Relaxed structures from a DFT study of C on O's site next to C on Si's site in SiO2 (P3221)

They can include metastable forms, forms that only their symmetry keeps from distorting, and reference structures, such as a clean host or a free molecule. Many lattices were held, and may come from another functional. Learned potentials proposed many of the starting structures, and made any amorphous part.

A supercell with the defect (2 C, 47 O and 23 Si atoms), relaxed in r2SCAN:
72
Lattice="0 -8.5203 -5.416 0 8.5203 -5.416 9.8384 0 -5.416" pbc="T T T"
O 8.181 0.536 -13.683
O 8.555 3.122 -13.495
O 6.344 -1.299 -13.14
Si 9.544 4.191 -12.765
Si 9.707 -4.23 -12.675
Si 7.217 -0.079 -12.548
O 8.731 -3.139 -11.978
O 6.222 1.046 -11.969
O 8.686 5.327 -11.982
O 3.278 -0.663 -11.6
O 5.785 3.625 -11.62
O 8.166 -0.616 -11.366
Si 3.837 -1.988 -10.868
Si 6.108 2.228 -10.876
Si 8.701 -2.021 -10.802
Si 8.683 6.445 -10.809
O 9.355 -6.732 -10.237
O 5.266 -1.623 -10.208
O 7.507 2.346 -10.074
C 6.486 -6.458 -9.958
O 4.866 1.884 -9.912
O 2.15 2.092 -9.872
O 2.808 -2.466 -9.718
O 7.702 -2.486 -9.61
O 7.731 5.933 -9.603
Si 8.175 -6.613 -9.134
O 5.392 -6.139 -9.148
Si 1.362 -2.216 -9.053
Si 8.714 1.987 -9.055
Si 6.238 -2.117 -9.013
Si 3.518 1.992 -9.044
Si 6.291 6.119 -8.901
O 0.818 -3.571 -8.382
O 5.625 -3.449 -8.364
O 8.493 0.519 -8.395
O 5.833 4.698 -8.257
O 3.545 3.347 -8.162
O 3.489 0.65 -8.146
O 8.79 3.164 -7.951
O 1.509 -1.095 -7.9
O 6.351 -0.923 -7.913
O 3.613 -5.204 -7.782
Si 7.454 0.059 -7.256
Si 4.676 4.091 -7.298
Si 4.75 -4.188 -7.229
Si 2.43 -0.021 -7.126
O 6.879 1.545 -6.849
O 1.289 -7.442 -6.662
O 1.449 1.116 -6.563
O 3.875 -3.074 -6.479
O 4.003 5.293 -6.476
O 5.196 2.9 -6.305
O 0.73 3.572 -6.255
O 0.815 -4.893 -6.127
O 8.116 -0.685 -6
O 3.271 -0.635 -5.887
C 6.237 2.182 -5.874
Si 0.94 -6.377 -5.502
Si 1.351 2.301 -5.481
Si 3.8 -2.03 -5.275
O 0.363 -1.782 -4.854
O 2.807 2.58 -4.802
O 0.319 6.747 -4.798
O 5.249 -1.859 -4.595
O 0.312 1.866 -4.341
O 2.78 -2.597 -4.165
Si 1.292 -2.291 -3.637
Si 3.773 2.211 -3.54
O 0.632 -3.631 -3.052
O 3.288 0.762 -2.975
O 1.403 -1.126 -2.534
Si 2.328 0.025 -1.886

A supercell with the defect (2 C, 47 O and 23 Si atoms), relaxed in HSE06:
72
Lattice="0 -8.5203 -5.416 0 8.5203 -5.416 9.8384 0 -5.416" pbc="T T T"
O 8.169 0.555 -13.682
O 8.568 3.135 -13.511
O 6.348 -1.293 -13.148
Si 9.555 4.189 -12.765
Si 9.702 -4.234 -12.673
Si 7.218 -0.079 -12.552
O 8.721 -3.16 -11.96
O 6.224 1.031 -11.955
O 8.696 5.305 -11.964
O 3.282 -0.691 -11.622
O 5.792 3.606 -11.634
O 8.176 -0.628 -11.388
Si 3.829 -2.002 -10.866
Si 6.102 2.22 -10.876
Si 8.69 -2.028 -10.804
Si 8.676 6.435 -10.809
O 9.358 -6.736 -10.233
O 5.241 -1.621 -10.188
O 7.491 2.342 -10.067
C 6.482 -6.439 -9.959
O 4.852 1.889 -9.922
O 2.144 2.116 -9.86
O 2.784 -2.474 -9.734
O 7.682 -2.474 -9.618
O 7.713 5.934 -9.614
O 5.39 -6.128 -9.163
Si 8.176 -6.601 -9.136
Si 1.352 -2.212 -9.053
Si 8.706 1.993 -9.059
Si 6.229 -2.104 -9.007
Si 3.516 2.006 -9.045
Si 6.284 6.122 -8.899
O 0.809 -3.554 -8.363
O 8.494 0.529 -8.396
O 5.631 -3.432 -8.344
O 3.561 3.358 -8.166
O 5.838 4.706 -8.245
O 3.484 0.668 -8.146
O 8.787 3.174 -7.965
O 1.52 -1.084 -7.916
O 6.351 -0.904 -7.92
O 3.619 -5.192 -7.794
Si 7.461 0.063 -7.258
Si 4.691 4.083 -7.291
Si 4.758 -4.191 -7.227
Si 2.438 -0.021 -7.132
O 6.914 1.546 -6.825
O 1.31 -7.453 -6.638
O 3.885 -3.095 -6.457
O 1.455 1.095 -6.544
O 4.024 5.27 -6.45
O 5.205 2.871 -6.328
O 0.743 3.551 -6.275
O 0.808 -4.91 -6.138
O 8.121 -0.704 -6.02
O 3.289 -0.648 -5.912
C 6.246 2.177 -5.873
Si 0.942 -6.381 -5.496
Si 1.351 2.292 -5.481
Si 3.798 -2.035 -5.275
O 0.345 -1.787 -4.851
O 2.801 2.572 -4.797
O 0.3 6.746 -4.785
O 5.234 -1.857 -4.58
O 0.297 1.877 -4.352
O 2.765 -2.586 -4.176
Si 1.285 -2.278 -3.64
Si 3.776 2.218 -3.542
O 0.638 -3.61 -3.035
O 3.299 0.775 -2.963
O 1.405 -1.101 -2.555
Si 2.338 0.026 -1.888

A supercell with the defect (2 C, 47 O and 23 Si atoms), relaxed in PBEsol:
72
Lattice="0 -8.5203 -5.416 0 8.5203 -5.416 9.8384 0 -5.416" pbc="T T T"
O 8.191 0.511 -13.701
O 8.531 3.114 -13.482
O 6.34 -1.318 -13.119
Si 9.529 4.193 -12.768
Si 9.713 -4.227 -12.676
Si 7.221 -0.082 -12.547
O 8.726 -3.126 -11.99
O 6.216 1.057 -11.991
O 8.67 5.355 -12.009
O 3.28 -0.632 -11.582
O 5.791 3.648 -11.611
O 8.177 -0.592 -11.347
Si 3.849 -1.972 -10.869
Si 6.113 2.236 -10.881
Si 8.716 -2.012 -10.8
Si 8.69 6.452 -10.806
O 9.338 -6.723 -10.256
O 5.294 -1.603 -10.225
O 7.521 2.354 -10.083
C 6.469 -6.45 -9.951
O 4.874 1.878 -9.908
O 2.144 2.058 -9.873
O 2.835 -2.468 -9.702
O 7.727 -2.49 -9.594
O 7.759 5.913 -9.585
Si 8.161 -6.618 -9.138
O 5.391 -6.132 -9.135
Si 1.373 -2.217 -9.056
Si 6.248 -2.119 -9.014
Si 3.518 1.98 -9.041
Si 8.716 1.976 -9.046
Si 6.303 6.109 -8.899
O 0.822 -3.589 -8.406
O 5.624 -3.471 -8.399
O 8.487 0.495 -8.397
O 5.839 4.674 -8.272
O 3.517 3.35 -8.165
O 3.511 0.629 -8.14
O 1.497 -1.102 -7.884
O 6.332 -0.939 -7.886
O 8.784 3.152 -7.93
O 3.592 -5.214 -7.761
Si 4.665 4.091 -7.304
Si 4.747 -4.187 -7.239
Si 7.442 0.058 -7.242
Si 2.428 -0.02 -7.117
O 6.873 1.558 -6.851
O 1.265 -7.432 -6.693
O 1.437 1.136 -6.588
O 3.872 -3.045 -6.51
O 3.995 5.313 -6.495
O 5.17 2.896 -6.298
O 0.706 3.593 -6.228
O 0.836 -4.87 -6.117
O 8.104 -0.663 -5.962
O 3.261 -0.613 -5.853
C 6.221 2.186 -5.873
Si 0.935 -6.374 -5.511
Si 1.345 2.308 -5.479
Si 3.811 -2.024 -5.274
O 0.393 -1.775 -4.868
O 2.809 2.602 -4.811
O 0.341 6.761 -4.816
O 5.274 -1.848 -4.608
O 0.326 1.84 -4.322
O 2.808 -2.623 -4.152
Si 1.306 -2.311 -3.638
Si 3.764 2.211 -3.539
O 0.633 -3.664 -3.074
O 3.283 0.743 -2.998
O 1.399 -1.155 -2.512
Si 2.32 0.022 -1.889

A supercell with the defect (2 C, 47 O and 23 Si atoms), relaxed in RPBE:
72
Lattice="0 -8.5203 -5.416 0 8.5203 -5.416 9.8384 0 -5.416" pbc="T T T"
O 8.263 0.485 -13.684
O 8.526 3.103 -13.451
O 6.329 -1.287 -13.142
Si 9.712 -4.233 -12.674
Si 9.529 4.19 -12.746
Si 7.245 -0.081 -12.548
O 8.703 -3.149 -11.981
O 6.25 1.082 -12.005
O 8.659 5.388 -12.042
O 5.755 3.674 -11.563
O 3.268 -0.59 -11.54
O 8.174 -0.607 -11.326
Si 3.827 -1.966 -10.875
Si 6.15 2.251 -10.878
Si 8.71 -2.035 -10.782
Si 8.68 6.482 -10.829
O 5.296 -1.638 -10.252
O 9.387 -6.707 -10.233
O 7.589 2.41 -10.13
C 6.496 -6.506 -9.933
O 4.964 1.829 -9.856
O 2.225 2.067 -9.93
O 2.825 -2.473 -9.693
O 7.722 -2.52 -9.57
O 7.76 5.923 -9.602
Si 8.195 -6.638 -9.123
O 5.418 -6.176 -9.091
Si 1.349 -2.21 -9.069
Si 8.735 1.966 -9.056
Si 6.229 -2.145 -9.013
Si 3.568 1.94 -9.047
Si 6.293 6.142 -8.932
O 0.789 -3.595 -8.439
O 5.602 -3.501 -8.399
O 8.426 0.487 -8.424
O 5.814 4.703 -8.313
O 3.508 0.567 -8.171
O 3.552 3.283 -8.123
O 1.441 -1.104 -7.876
O 6.278 -0.956 -7.881
O 8.795 3.117 -7.907
O 3.577 -5.249 -7.742
Si 7.381 0.067 -7.255
Si 4.664 4.129 -7.308
Si 4.716 -4.191 -7.225
Si 2.396 -0.018 -7.132
O 6.766 1.571 -6.891
O 1.249 -7.417 -6.725
O 1.425 1.182 -6.641
O 3.919 5.355 -6.558
O 3.827 -3.028 -6.532
O 5.256 3.091 -6.18
O 0.682 3.622 -6.156
O 0.87 -4.841 -6.116
O 8.074 -0.625 -5.968
O 3.211 -0.592 -5.84
C 6.229 2.224 -5.849
Si 0.973 -6.356 -5.522
Si 1.354 2.308 -5.471
Si 3.796 -2.006 -5.286
O 0.395 -1.803 -4.852
O 2.838 2.584 -4.82
O 0.34 6.797 -4.846
O 5.28 -1.8 -4.658
O 0.363 1.781 -4.303
O 2.83 -2.633 -4.137
Si 1.317 -2.34 -3.62
Si 3.78 2.18 -3.53
O 0.67 -3.714 -3.06
O 3.292 0.7 -3.011
O 1.392 -1.185 -2.481
Si 2.312 0.017 -1.886
